Relaxed surfaces of Bi2In3O8 (Pm)

Miller indices refer to the conventional cell with roughly a = 11.6 Å, b = 6.5 Å, c = 5.5 Å, beta = 112.2°. A slab's termination, or an adsorbate's site, needn't be the most stable one. Unless it was free, the lattice is the bulk crystal's, which may come from another functional.

A (100) slab (4 Bi, 6 In and 16 O atoms), relaxed in r2SCAN with the first 10 atoms held:
26
Lattice="5.4487 0 0 0 6.4655 0 0 0 24.2121" pbc="T T F"
O 4.018 3.233 10.599
O 3.872 0 10.662
O 1.2 1.637 10.729
O 1.2 4.829 10.729
Bi 2.089 0 11.818
Bi 5.437 3.233 12.456
O 1.076 1.359 13.35
O 1.076 5.107 13.35
O 3.566 0 13.507
O 3.605 3.233 13.585
Bi 2.145 0 7.336
O 0.279 0 8.286
O 3.026 1.605 8.306
O 3.026 4.86 8.306
O 0.348 3.233 8.473
In 4.851 1.576 9.41
In 4.851 4.89 9.41
In 2.167 3.233 9.457
In 0.067 0 14.744
In 2.765 1.644 14.78
In 2.765 4.822 14.78
O 1.884 0 15.8
O 4.642 1.635 15.814
O 4.642 4.83 15.814
O 1.828 3.233 15.87
Bi 0.012 3.233 16.854

A (001) slab (12 Bi, 18 In and 48 O atoms), relaxed in r2SCAN with the first 26 atoms held:
78
Lattice="6.4655 0 0 0 11.653 0 0 0 28.4729" pbc="T T F"
Bi 3.233 7.493 12.295
Bi 0 1.843 12.367
O 1.637 5.441 12.784
O 4.829 5.441 12.784
O 1.549 11.005 12.761
O 4.916 11.005 12.761
In 3.233 3.897 13.2
In 0 9.608 13.201
O 1.693 2.442 13.602
O 4.773 2.442 13.602
O 1.359 7.923 13.635
O 5.107 7.923 13.635
Bi 3.233 0.044 13.973
Bi 0 6.126 14.013
O 0 4.394 15.244
O 3.233 9.949 15.195
O 0 9.929 15.307
O 3.233 4.282 15.357
In 1.558 2.894 15.69
In 4.908 2.894 15.69
In 1.666 8.62 15.724
In 4.8 8.62 15.724
O 0 7.152 16.009
O 0 1.529 16.102
O 3.233 7.21 16.073
O 3.233 1.614 16.178
Bi 0 3.47 7.412
Bi 3.233 9.296 7.365
O 1.35 1.757 7.787
O 5.115 1.757 7.787
O 1.896 7.578 7.752
O 4.57 7.578 7.752
In 0 0.174 8.234
In 3.233 6.026 8.221
O 1.7 4.492 8.487
O 4.765 4.492 8.487
O 1.547 10.29 8.464
O 4.918 10.29 8.464
Bi 3.233 2.172 9.029
Bi 0 8.051 8.986
O 0 0.342 10.31
O 3.233 0.443 10.29
O 0 6.305 10.263
O 3.233 6.252 10.363
In 1.538 4.885 10.627
In 4.927 4.885 10.627
In 1.674 10.653 10.643
In 4.792 10.653 10.643
O 3.233 9.196 10.935
O 0 3.468 10.956
O 0 9.261 11.02
O 3.233 3.587 11.08
Bi 0 11.361 17.296
Bi 3.233 5.485 17.353
O 1.511 9.137 17.828
O 4.954 9.137 17.828
O 1.661 3.374 17.853
O 4.805 3.374 17.853
In 3.233 1.802 18.253
In 0 7.588 18.276
O 1.837 0.058 18.586
O 4.629 0.058 18.586
O 1.382 5.941 18.624
O 5.084 5.941 18.624
Bi 0 4.034 19.036
Bi 3.233 9.854 19.015
O 0 2.151 19.95
O 3.233 8.007 19.964
O 3.233 1.983 20.373
O 0 7.826 20.422
In 1.58 0.741 20.701
In 4.885 0.741 20.701
In 1.643 6.585 20.729
In 4.822 6.585 20.729
O 3.233 10.871 20.836
O 0 5.035 20.868
O 0 11.594 21.621
O 3.233 5.816 21.655

A (22-1) slab (16 Bi, 24 In and 64 O atoms), relaxed in r2SCAN with the first 52 atoms held:
104
Lattice="12.6865 0 0 5.6717 11.3308 0 0 0 23.8662" pbc="T T F"
Bi 11.248 2.729 9.885
O 7.314 2.956 10.042
O 8.703 5.907 10.032
Bi 7.555 8.542 9.988
O 10.262 8.602 10.029
O 12.029 0.589 10.052
O 13.46 3.043 10.103
O 16.382 8.702 10.098
O 5.867 0.155 10.157
O 14.865 5.96 10.475
In 7.807 0.968 10.558
In 4.265 6.711 10.623
In 12.094 9.454 10.621
In 1.43 0.989 10.704
In 2.846 3.865 10.674
In 10.643 6.566 10.654
O 9.855 1.637 11.119
O 11.19 4.473 11.097
O 12.691 7.325 11.086
O 3.335 1.847 11.159
O 7.48 10.293 11.204
O 14.048 10.268 11.186
O 4.721 4.696 11.251
Bi 7.356 4.724 11.271
O 6.171 7.436 11.269
Bi 16.372 10.47 11.327
Bi 14.084 6.55 12.54
Bi 4.72 1.032 12.642
O 7.426 1.092 12.684
O 14.865 4.409 12.706
O 10.15 6.776 12.697
O 11.538 9.728 12.687
O 0.86 1.192 12.753
O 8.703 3.976 12.812
O 3.609 6.864 12.758
O 5.014 9.78 13.13
In 10.643 4.789 13.213
In 9.258 1.944 13.276
In 5.682 7.686 13.329
In 13.478 10.387 13.309
In 7.101 10.532 13.278
In 4.265 4.81 13.359
O 15.527 11.146 13.74
O 11.212 2.758 13.841
O 12.691 5.458 13.774
O 6.171 5.668 13.813
O 14.025 8.294 13.751
O 4.644 2.783 13.859
O 7.557 8.517 13.906
Bi 10.192 8.545 13.926
O 9.007 11.257 13.923
Bi 13.536 2.96 13.981
O 9.189 7.348 7.184
Bi 14.202 10.141 7.308
O 10.905 10.444 7.319
Bi 4.992 4.461 7.406
O 7.247 4.593 7.441
O 16.421 10.325 7.404
O 5.781 2.291 7.54
O 13.87 5.029 7.514
O 15.007 7.927 7.519
O 12.027 2.211 7.876
In 10.687 8.499 7.921
In 7.82 2.65 8.04
In 14.033 3.021 8.037
In 9.095 5.52 7.993
In 12.501 0.066 8.057
In 4.328 8.391 8.1
O 1.745 0.921 8.39
O 8.384 0.629 8.464
Bi 4.599 0.732 8.496
O 9.735 3.557 8.477
O 6.164 9.372 8.477
O 3.405 3.529 8.621
O 4.834 6.358 8.56
O 11.506 6.479 8.593
O 12.877 8.896 8.621
Bi 13.644 6.7 8.702
Bi 16.89 10.398 15.206
Bi 7.584 4.941 15.345
O 8.659 2.326 15.357
O 10.14 4.95 15.358
O 3.706 5.123 15.446
O 5.019 8.135 15.405
O 6.315 10.613 15.418
O 12.916 10.693 15.37
O 11.571 7.775 15.494
O 2.347 2.187 15.713
In 13.456 8.697 15.794
In 10.702 2.765 15.929
In 4.259 3.083 15.904
In 12.167 5.781 15.864
In 2.982 0.235 16.001
In 7.162 8.552 16.017
O 12.443 3.799 16.335
O 15.506 9.143 16.263
O 10.957 0.721 16.381
O 4.936 1.129 16.426
O 6.323 3.449 16.364
O 14.041 6.801 16.482
Bi 7.096 1.268 16.555
O 7.25 6.571 16.578
Bi 3.546 6.934 16.613
O 8.683 9.7 16.716

A (110) slab (16 Bi, 24 In and 64 O atoms), relaxed in r2SCAN with the first 40 atoms held:
104
Lattice="10.8974 0 0 -1.1541 12.6155 0 0 0 25.5636" pbc="T T F"
In 1.607 10.163 10.903
In 7.055 10.163 10.903
In 4.84 3.79 10.952
In 10.288 3.79 10.952
Bi -0.011 0.335 11.064
Bi 5.437 0.335 11.064
Bi 2.138 6.479 11.162
Bi 7.586 6.479 11.162
O 3.422 9.137 11.38
O 8.87 9.137 11.38
O 1.2 2.636 11.549
O 6.648 2.636 11.549
O 2.45 11.981 11.643
O 7.899 11.981 11.643
O 0.277 5.548 11.718
O 5.726 5.548 11.718
O 0.626 10.072 12.782
O 6.074 10.072 12.782
O 3.872 3.532 12.921
O 9.321 3.532 12.921
O 1.076 0.528 13.131
O 6.524 0.528 13.131
O 3.065 6.478 13.133
O 8.513 6.478 13.133
Bi 4.294 9.064 13.384
Bi 9.742 9.064 13.384
Bi 2.089 2.54 13.513
Bi 7.538 2.54 13.513
In 4.84 5.387 13.628
In 10.288 5.387 13.628
In 1.607 11.769 13.594
In 7.055 11.769 13.594
O 3.422 10.862 14.271
O 8.87 10.862 14.271
O 3.566 1.089 14.379
O 9.015 1.089 14.379
O 1.2 4.314 14.36
O 6.648 4.314 14.36
O 0.316 7.112 14.548
O 5.765 7.112 14.548
O 9.275 0.145 7.537
O 5.336 9.071 7.548
O 8.81 3.353 7.598
O 1.411 6.108 7.602
O -0.007 9.364 7.608
O 3.094 3.228 7.703
O 3.985 0.125 7.861
Bi 3.401 5.424 7.901
Bi 1.022 11.645 7.947
Bi 6.328 11.806 7.904
Bi 9.817 5.228 8.029
In 10.161 1.837 8.143
In 4.745 1.981 8.193
In 1.492 8.133 8.247
In 7.031 8.333 8.245
O 6.649 1.118 8.746
O 8.732 7.371 8.727
O 2.405 10.111 8.845
O 1.063 1.068 8.868
O 7.855 10.225 8.869
O 0.267 3.824 8.983
O 5.732 3.782 8.983
O 3.293 7.354 9.104
In 7.586 2.911 9.412
In 4.342 9.202 9.426
In 9.774 9.247 9.403
In 2.109 2.766 9.523
O 8.672 4.787 9.943
O 5.362 11.135 9.914
O -0.056 11.158 9.932
O 3.045 4.726 10.022
O 9.421 1.961 10.211
O 3.991 1.947 10.285
O 0.677 8.24 10.256
O 6.21 8.246 10.263
In 0.118 0.004 15.118
In 7.608 6.234 15.114
In 2.201 6.296 15.096
In 4.362 12.603 15.057
O 6.523 1.913 15.49
O 1.229 1.908 15.595
O 4.033 5.233 15.643
O 0.848 11.647 15.63
O 6.265 11.651 15.644
O 9.474 5.158 15.652
O 3.072 8.032 15.987
O 8.515 7.97 16.02
In 8.264 0.904 16.431
In 3 1.078 16.446
Bi 5.537 3.772 16.547
Bi 0.135 3.927 16.473
In 4.972 7.247 16.471
In -0.425 7.336 16.476
Bi 2.133 10.054 16.648
Bi 7.599 9.931 16.656
O 6.406 5.729 16.946
O 1.013 5.772 16.916
O 3.321 12.357 16.855
O 8.822 12.552 16.897
O 5.846 9.009 17.084
O 0.35 9.097 17.11
O 3.807 2.853 17.18
O 8.216 2.665 17.657
O 6.954 2.943 18.092

A (32-1) slab (20 Bi, 30 In and 80 O atoms), relaxed in r2SCAN with the first 52 atoms held:
130
Lattice="12.6682 0 0 -2.307 12.4593 0 0 0 25.789" pbc="T T F"
O 2.811 8.249 10.737
O 3.869 1.968 10.773
O 3.197 5.16 10.78
O 2.121 11.325 10.894
In 5.539 0.694 10.994
Bi 9.034 0.995 11.019
In 3.855 10.051 11.048
In 4.445 6.874 11.081
O 6.853 2.478 11.215
O 6.204 5.545 11.21
Bi 0.733 6.578 11.207
O 5.678 8.725 11.185
O 5.01 11.895 11.306
Bi 3.111 3.455 12.134
O 10.329 4.397 12.066
O 9.437 7.758 12.076
O 9.105 10.58 12.087
In 12.656 0.043 12.329
In 12.062 3.167 12.28
Bi 7.526 8.996 12.266
In -1.709 9.355 12.354
O 10.853 1.31 12.462
O -0.641 11.2 12.516
O 1.074 1.853 12.615
O 0.581 4.914 12.617
O -0.108 7.98 12.577
O 5.614 0.648 13.155
O 4.366 6.826 13.191
O 3.693 10.018 13.198
O 4.924 3.724 13.312
In 6.035 5.551 13.411
Bi 9.53 5.852 13.437
In 6.658 2.45 13.465
In 4.941 11.731 13.499
O 8.482 1.123 13.603
O 7.349 7.336 13.633
O 6.7 10.402 13.627
Bi 1.23 11.436 13.625
O 7.813 4.293 13.723
O 12.24 0.157 14.494
O 11.909 2.979 14.505
O 10.826 9.255 14.483
Bi 3.607 8.313 14.552
Bi 10.33 1.394 14.684
In 0.484 4.9 14.747
In -0.11 8.024 14.698
In 1.094 1.753 14.772
O 2.163 3.599 14.934
O 11.35 6.167 14.88
O 2.695 0.378 14.994
O 1.571 6.71 15.033
O 1.078 9.771 15.034
O 7.988 4.103 6.894
O 8.293 0.676 7.225
O 11.004 1.509 7.403
In 9.292 2.655 7.429
O 7.117 7.435 7.362
O 6.334 10.407 7.364
In 8.537 5.941 7.491
Bi 4.341 11.783 7.487
Bi -0.727 6.209 7.641
In 7.762 12.047 7.559
O 10.14 7.306 7.697
O 10.751 4.509 7.783
O 9.479 11.022 7.769
O 1.566 9.855 8.104
O 1.843 6.468 8.269
O 2.612 0.254 8.384
O 2.061 3.078 8.381
O 4.807 3.778 8.569
In 2.765 8.311 8.616
Bi 6.237 8.746 8.617
Bi 0.248 1.659 8.717
In 3.836 1.879 8.658
In 3.059 4.887 8.681
O 5.708 0.707 8.813
O 4.681 7.286 8.866
O 4.358 10.007 8.931
Bi 0.452 10.96 9.508
O 9.036 2.731 9.562
O 8.749 5.727 9.636
O 7.611 12.047 9.731
Bi 6.752 4.082 9.779
O -1.012 6.269 9.819
In 9.761 7.592 9.847
In 9.387 10.791 9.802
In 10.387 4.342 9.934
O 7.98 8.95 9.9
O -0.568 3.068 10.146
O 0.181 0.08 10.237
O 10.898 9.312 10.193
O 6.398 2.377 15.582
O 6.092 5.595 15.565
O 4.857 11.702 15.63
In 6.615 10.497 15.785
In 7.641 4.12 15.944
In 7.262 7.304 15.89
O 9.426 2.74 15.959
O 8.966 5.945 15.968
O 5.38 8.624 15.968
Bi 10.26 10.775 15.953
O 7.871 12.217 16.05
O 8.309 9.186 16.061
Bi 3.958 3.909 16.183
O 0.921 1.701 16.94
O 0.169 4.922 16.911
Bi 6.373 0.744 17.029
O -0.231 7.68 16.966
In 2.775 0.516 17.111
Bi 10.826 6.196 17.077
In 1.228 9.952 17.132
In 1.667 6.602 17.153
O -0.53 11.069 17.213
O 4.028 2.148 17.331
O 2.22 11.79 17.414
O 2.577 8.461 17.511
O 3.074 5.196 17.575
O 7.557 3.815 17.96
O 6.397 10.352 17.983
O 6.905 7.582 18.051
Bi 5.104 8.687 18.129
In 9.27 2.813 18.154
O 10.719 4.447 18.246
In 8.506 8.94 18.207
In 7.739 12.244 18.226
O 8.317 0.89 18.312
Bi 0.008 3.122 18.268
O 9.979 7.508 18.377
O 11.026 1.733 18.515
O 9.191 10.837 18.459

A (102) slab (20 Bi, 30 In and 80 O atoms), relaxed in r2SCAN with the first 42 atoms held:
130
Lattice="6.4655 0 0 0 25.8158 0 0 0 26.1087" pbc="T T F"
O 0 17.28 10.934
O 3.233 17.349 11.025
O 3.233 25.715 11.697
O 1.549 12.839 11.803
O 4.916 12.839 11.803
O 0 25.673 11.802
Bi 0 15.358 11.905
O 0 22.812 11.945
In 0 11.382 11.96
O 3.233 22.857 12.02
In 1.666 24.307 11.954
In 4.8 24.307 11.954
Bi 0 7.808 12.073
O 1.359 9.645 12.055
O 5.107 9.645 12.055
O 0 5.869 12.941
Bi 3.233 20.913 12.944
O 3.233 5.737 13.029
O 1.637 18.805 13.021
O 4.829 18.805 13.021
In 1.558 4.311 13.084
In 4.908 4.311 13.084
Bi 3.233 13.279 13.127
In 3.233 17.209 13.126
O 0 2.891 13.22
O 1.693 15.703 13.234
O 4.773 15.703 13.234
O 3.233 2.96 13.311
O 3.233 11.325 13.983
O 0 11.284 14.089
O 1.549 24.265 14.089
O 4.916 24.265 14.089
Bi 0 0.969 14.192
O 0 8.423 14.232
In 1.666 9.918 14.24
In 4.8 9.918 14.24
In 0 22.809 14.247
O 3.233 8.468 14.306
O 1.359 21.071 14.342
O 5.107 21.071 14.342
Bi 0 19.235 14.36
O 0 17.296 15.227
O 1.346 16.154 7.42
O 5.119 16.154 7.42
Bi 0 17.908 7.355
Bi 0 11.183 7.527
O 1.352 12.823 7.532
O 5.113 12.823 7.532
In 0 14.528 7.564
O 0 8.527 7.998
O 1.898 21.844 8.439
O 4.568 21.844 8.439
Bi 3.233 23.623 8.466
O 0 5.808 8.637
In 1.562 7.311 8.576
In 4.903 7.311 8.576
O 3.233 8.734 8.648
O 1.703 18.678 8.617
O 4.762 18.678 8.617
In 3.233 20.232 8.626
O 3.233 6.014 8.702
Bi 3.233 16.377 8.681
O 1.563 1.442 9.414
O 4.902 1.442 9.414
O 3.233 14.415 9.537
Bi 0 3.898 9.595
In 0 0.122 9.713
O 0 11.418 9.662
In 1.695 12.947 9.676
In 4.77 12.947 9.676
O 0 14.322 9.669
Bi 0 22.149 9.739
O 1.476 24.191 9.744
O 4.989 24.191 9.744
O 3.233 11.469 9.774
Bi 3.233 1.776 10.663
Bi 3.233 9.528 10.662
O 0 20.168 10.671
In 3.233 5.773 10.822
O 1.642 7.382 10.777
O 4.823 7.382 10.777
In 1.542 18.71 10.807
In 4.924 18.71 10.807
O 3.233 20.098 10.766
O 1.648 4.298 10.927
O 4.818 4.298 10.927
Bi 3.233 6.536 15.222
O 1.677 4.286 15.276
O 4.789 4.286 15.276
O 1.87 0.888 15.393
O 4.596 0.888 15.393
In 3.233 2.693 15.381
O 3.233 14.336 15.352
In 1.537 15.727 15.36
In 4.928 15.727 15.36
O 3.233 17.249 15.362
Bi 3.233 24.799 15.406
O 0 14.287 15.483
O 3.233 22.808 16.054
O 1.538 9.817 16.389
O 4.927 9.817 16.389
O 0 19.835 16.405
O 0 22.648 16.427
Bi 0 4.68 16.52
O 1.363 6.599 16.535
O 5.102 6.599 16.535
Bi 0 12.411 16.501
In 1.637 21.349 16.502
In 4.828 21.349 16.502
In 0 8.317 16.579
O 0 2.59 16.887
O 3.233 20.28 17.18
O 3.233 25.424 17.407
O 3.233 2.429 17.504
In 3.233 14.053 17.461
O 1.884 15.844 17.482
O 4.581 15.844 17.482
Bi 3.233 17.44 17.524
In 1.586 1.145 17.592
In 4.879 1.145 17.592
Bi 3.233 10.185 17.693
O 1.721 12.648 17.672
O 4.744 12.648 17.672
O 3.233 8.183 18.309
O 0 0.238 18.403
O 0 5.144 18.527
In 1.665 6.688 18.746
In 4.8 6.688 18.746
O 0 7.965 18.735
O 3.233 5.667 19.475

A (101) slab (12 Bi, 18 In and 48 O atoms), relaxed in r2SCAN with the first 26 atoms held:
78
Lattice="6.4655 0 0 0 14.5698 0 0 0 25.4784" pbc="T T F"
Bi 0 10.974 11.281
O 0 5.937 11.642
O 1.359 12.79 11.552
O 5.107 12.79 11.552
O 3.233 5.991 11.743
In 1.558 7.361 11.73
In 4.908 7.361 11.73
In 0 14.521 11.731
O 1.549 1.414 11.803
O 4.916 1.414 11.803
O 0 8.922 11.834
O 3.233 8.778 11.9
Bi 0 3.887 12.3
Bi 3.233 1.641 13.181
O 0 11.242 13.509
O 3.233 11.275 13.59
O 1.693 4.019 13.666
O 4.773 4.019 13.666
O 3.233 14.147 13.719
In 3.233 5.523 13.796
In 1.666 12.717 13.752
In 4.8 12.717 13.752
O 0 14.09 13.817
O 1.637 7.115 13.942
O 4.829 7.115 13.942
Bi 3.233 9.209 14.197
Bi 0 0.438 7.325
O 0 12.299 7.375
O 1.347 2.04 7.594
O 5.118 2.04 7.594
O 0 9.515 7.583
O 3.233 9.713 7.67
In 1.559 11.005 7.743
In 4.906 11.005 7.743
In 0 3.772 7.864
O 1.487 5.236 7.888
O 4.979 5.236 7.888
O 3.233 12.405 8.054
Bi 0 7.435 8.224
Bi 3.233 5.306 9.097
O 0 0.333 9.486
O 3.233 0.37 9.608
O 1.675 7.657 9.604
O 4.791 7.657 9.604
In 1.687 1.853 9.714
In 4.779 1.853 9.714
In 3.233 9.164 9.73
O 3.233 3.307 9.835
O 0 3.214 9.933
O 1.647 10.753 9.938
O 4.819 10.753 9.938
Bi 3.233 12.887 10.155
Bi 0 7.283 15.307
O 3.233 2.302 15.53
O 1.382 9.153 15.586
O 5.084 9.153 15.586
O 0 2.237 15.665
In 1.54 3.682 15.76
In 4.925 3.682 15.76
O 0 5.223 15.765
In 0 10.84 15.832
O 1.561 12.312 15.87
O 4.905 12.312 15.87
O 3.233 5.184 16.007
Bi 0 0.229 16.371
Bi 3.233 12.558 17.243
O 0 7.514 17.401
O 1.746 0.267 17.566
O 4.719 0.267 17.566
In 3.233 1.722 17.585
O 3.233 10.46 17.735
In 1.663 8.976 17.761
In 4.803 8.976 17.761
O 1.88 3.467 17.868
O 4.586 3.467 17.868
O 0 10.254 17.945
Bi 3.233 5.052 18.177
O 3.233 7.715 18.186

A (31-1) slab (16 Bi, 24 In and 64 O atoms), relaxed in r2SCAN with the first 42 atoms held:
104
Lattice="8.4552 0 0 0.689 14.2223 0 0 0 26.6908" pbc="T T F"
In 4.834 11.9 10.999
In 4.439 4.757 11.088
O 3.608 13.751 11.174
O 3.18 6.465 11.358
O 2.957 10.889 11.371
O 2.646 3.501 11.555
Bi 7.767 9.534 11.617
Bi 7.423 2.277 11.74
Bi 3.598 1.482 11.79
In 1.772 12.581 11.778
In 1.4 5.41 11.873
Bi 3.905 8.43 11.987
O 8.338 0.16 12.116
O 8.669 7.14 12.248
O 8.463 11.471 12.332
In 7.217 13.201 12.529
In 6.835 6.065 12.626
O 8.156 4.279 12.714
O 5.422 0.895 12.781
O 5.755 7.87 13.011
O 5.454 12.139 13.004
O 5.093 4.929 13.114
O 2.449 1.485 13.577
O 2.758 8.417 13.784
O 2.364 12.757 13.844
O 1.778 5.414 14.047
In 0.634 0.377 14.173
O 7.863 2.228 14.348
In 0.927 7.456 14.261
O 8.124 9.164 14.532
O 7.901 13.589 14.544
O 7.59 6.201 14.729
Bi 4.255 12.234 14.791
Bi 3.912 4.977 14.913
In 6.027 1.059 14.951
Bi 8.542 4.182 14.963
In 6.344 8.11 15.046
Bi 8.849 11.129 15.16
O 4.827 2.859 15.29
O 5.158 9.84 15.421
O 4.952 14.171 15.506
In 3.017 1.678 15.702
O 1.34 2.905 7.432
O 1.545 10.574 7.42
O 6.527 8.646 7.666
In 8.4 9.42 7.746
O 0.884 14.201 7.681
In 8.034 2.058 7.892
O 0.852 7.436 7.899
O 7.058 11.465 7.932
O 6.716 3.73 8.142
O 6.195 0.922 8.192
Bi 2.661 6.885 8.616
In 5.372 10.025 8.556
Bi 7.783 13.191 8.706
Bi 2.934 13.78 8.696
In 5.032 2.611 8.791
Bi 7.449 5.711 8.759
O 4.099 11.75 8.917
O 3.826 4.333 9.045
O 3.568 8.784 9.089
In 2.27 10.504 9.336
In 1.932 3.342 9.351
O 3.24 1.526 9.51
O 1.31 12.672 9.689
O 0.909 5.256 9.76
O 8.893 9.576 9.879
O 0.167 2.233 9.978
O 6.628 13.166 10.441
O 6.318 5.718 10.563
O 5.878 10.097 10.616
O 5.305 2.715 10.909
In 3.33 8.771 15.827
O 1.91 3.577 15.887
O 4.687 7.019 15.913
O 2.265 10.582 16.138
O 1.204 0.614 16.214
O 1.553 7.516 16.316
O 7.401 4.132 16.699
O 7.726 11.144 16.901
O 6.532 1.154 17.056
O 6.895 8.113 17.133
In 5.518 3.094 17.42
O 4.247 4.883 17.503
In 5.891 10.206 17.463
O 4.605 11.939 17.643
O 3.622 2.102 17.723
O 4.035 9.023 17.905
Bi 8.478 0.741 18.032
In 2.448 3.85 17.99
Bi 8.806 7.517 18.043
Bi 5.149 6.912 18.105
In 2.797 10.718 18.211
Bi 5.523 13.84 18.162
O 1.284 5.578 18.528
O 0.81 2.723 18.689
In 7.956 4.394 18.837
O 1.07 9.241 18.82
O 7.362 13.298 18.878
O 7.257 6.416 19.006
In 8.228 11.315 19.029
O 1.645 12.09 19.097
O 6.304 3.361 19.279
O 6.593 10.226 19.397

A (102) slab (20 Bi, 30 In and 80 O atoms), relaxed in r2SCAN with the first 52 atoms held:
130
Lattice="6.4655 0 0 0 25.8158 0 0 0 25.2198" pbc="T T F"
O 3.233 8.7 10.849
O 0 8.832 10.761
O 1.637 21.767 10.84
O 4.829 21.767 10.84
Bi 3.233 23.875 10.763
In 1.558 7.273 10.904
In 4.908 7.273 10.904
Bi 3.233 16.242 10.947
In 3.233 20.172 10.945
O 0 5.854 11.04
O 3.233 5.923 11.131
O 1.693 18.666 11.053
O 4.773 18.666 11.053
O 3.233 14.288 11.803
O 1.549 1.412 11.909
O 4.916 1.412 11.909
O 0 14.246 11.908
Bi 0 3.932 12.011
O 0 11.386 12.051
O 3.233 11.431 12.126
In 1.666 12.881 12.06
In 4.8 12.881 12.06
In 0 25.771 12.067
Bi 0 22.198 12.179
O 1.359 24.034 12.161
O 5.107 24.034 12.161
Bi 3.233 9.486 13.05
O 0 20.258 13.047
O 1.637 7.378 13.127
O 4.829 7.378 13.127
O 3.233 20.126 13.135
Bi 3.233 1.852 13.233
In 3.233 5.783 13.232
In 1.558 18.7 13.19
In 4.908 18.7 13.19
O 1.693 4.277 13.34
O 4.773 4.277 13.34
O 0 17.28 13.326
O 3.233 17.349 13.417
O 3.233 25.715 14.089
O 1.549 12.839 14.195
O 4.916 12.839 14.195
O 0 25.673 14.195
Bi 0 15.358 14.298
O 0 22.812 14.338
In 1.666 24.307 14.346
In 4.8 24.307 14.346
O 1.359 9.645 14.448
O 5.107 9.645 14.448
In 0 11.382 14.353
O 3.233 22.857 14.412
Bi 0 7.808 14.466
O 3.233 16.563 6.623
O 1.344 4.747 7.54
O 5.121 4.747 7.54
Bi 0 6.513 7.462
In 1.622 15.76 7.477
In 4.843 15.76 7.477
O 1.35 1.401 7.63
O 5.115 1.401 7.63
O 3.233 13.95 7.576
O 0 14.459 7.611
Bi 0 25.585 7.621
In 0 3.113 7.679
O 0 17.266 7.668
O 0 22.827 8.035
O 1.907 10.531 8.443
O 4.558 10.531 8.443
In 1.578 21.664 8.643
In 4.888 21.664 8.643
O 1.696 7.32 8.714
O 4.769 7.32 8.714
In 3.233 8.883 8.707
Bi 3.233 12.249 8.689
O 3.233 23.095 8.726
Bi 3.233 4.94 8.777
O 0 20.156 8.773
O 3.233 20.366 8.814
O 3.233 2.983 9.62
O 1.572 15.904 9.622
O 4.894 15.904 9.622
Bi 0 18.259 9.648
In 1.698 1.505 9.781
In 4.768 1.505 9.781
O 0 2.881 9.773
Bi 0 10.741 9.833
In 0 14.417 9.785
O 0 25.793 9.76
O 3.233 0.026 9.883
O 1.536 12.756 9.878
O 4.93 12.756 9.878
O 0 5.817 15.243
O 1.669 18.888 15.345
O 4.797 18.888 15.345
Bi 3.233 20.902 15.374
O 3.233 2.902 15.486
In 1.533 4.289 15.458
In 4.933 4.289 15.458
O 3.233 5.803 15.489
In 3.233 17.201 15.505
Bi 3.233 13.294 15.599
O 1.623 15.749 15.641
O 4.842 15.749 15.641
O 0 2.828 15.657
O 3.233 11.325 16.352
Bi 0 0.848 16.467
O 0 8.338 16.509
In 0 22.716 16.544
O 1.525 24.271 16.526
O 4.94 24.271 16.526
In 1.649 9.863 16.617
In 4.816 9.863 16.617
O 0 11.149 16.559
Bi 0 19.381 16.58
O 1.338 21.1 16.807
O 5.127 21.1 16.807
O 3.233 8.693 17.217
In 3.233 2.677 17.566
O 1.875 4.396 17.605
O 4.59 4.396 17.605
Bi 3.233 6.026 17.631
O 3.233 14.349 17.645
O 3.233 17.163 17.646
O 1.899 1.028 17.711
O 4.567 1.028 17.711
O 0 17.708 17.708
In 1.625 15.825 17.789
In 4.841 15.825 17.789
Bi 3.233 25.093 17.795
O 0 15.099 18.681

A (11-1) slab (12 Bi, 18 In and 48 O atoms), relaxed in r2SCAN with the first 32 atoms held:
78
Lattice="8.4552 0 0 -0.7437 10.8687 0 0 0 26.4945" pbc="T T F"
O 6.161 6.448 10.929
O 2.293 0.831 10.959
O 7.954 4.12 11.383
Bi 1.421 7.712 11.436
O 3.113 9.247 11.412
Bi 5.984 2.03 11.5
Bi 1.39 3.143 11.845
O 3.246 6.657 11.898
Bi 5.247 8.387 11.86
O 7.833 0.978 12.005
O 5.036 4.387 12.436
O 0.469 9.488 12.425
In 6.913 5.424 12.725
In 2.262 10.78 12.778
O 0.272 6.671 12.889
O 4.836 0.97 12.952
O 2.087 4.297 13.557
In 3.851 5.523 13.755
O 5.98 9.443 13.819
In 7.678 10.852 13.797
O 5.687 6.824 13.948
O 1.747 1.14 13.995
O 7.533 4.447 14.492
O 2.917 9.737 14.524
In 0.84 5.587 14.726
In 5.403 0.076 14.791
O 7.237 1.169 15.112
O 2.65 6.787 15.081
O 4.442 4.458 15.535
Bi 6.365 8.051 15.589
O -0.398 9.585 15.564
Bi 2.473 2.368 15.653
O 2.86 3.688 7.312
O 6.612 9.112 7.334
Bi 4.822 7.538 7.417
Bi 0.978 2.041 7.483
Bi -0.065 7.966 7.785
Bi 4.559 2.559 7.908
O 6.669 6.584 8.039
O 2.856 1.195 8.172
O 0.256 3.836 8.342
O 4.056 9.341 8.339
In 2 5.065 8.616
In 5.824 10.479 8.691
O 3.678 6.373 8.808
O 8.235 0.922 8.87
O 0.564 6.447 9.302
O 0.797 9.321 9.261
O 5.452 3.912 9.352
In 7.312 5.083 9.494
In 2.671 10.472 9.545
O 5.189 0.981 9.602
O 2.586 4.123 10.383
O 6.416 9.489 10.421
In 4.337 5.302 10.611
In -0.266 10.644 10.635
O 4.447 1.567 15.999
Bi 6.304 3.332 16.008
O -0.232 7.052 15.963
Bi 1.706 8.669 16.003
O 1.548 4.704 16.61
O 5.433 9.941 16.6
In 3.391 5.841 16.957
O 5.265 7.052 17.019
In 7.955 0.377 17.052
O 1.363 1.412 17.135
O 2.45 10.047 17.326
O 7.03 4.622 17.434
O 1.924 7.34 17.642
O 6.506 1.829 17.689
In 4.907 0.445 17.85
In 0.319 5.902 17.824
O -0.588 10.294 18.748
In 1.985 0.14 18.834
O 4.041 5.197 18.78
In 5.889 5.841 18.797
O 7.664 6.445 19.408
O 3.757 0.775 19.467
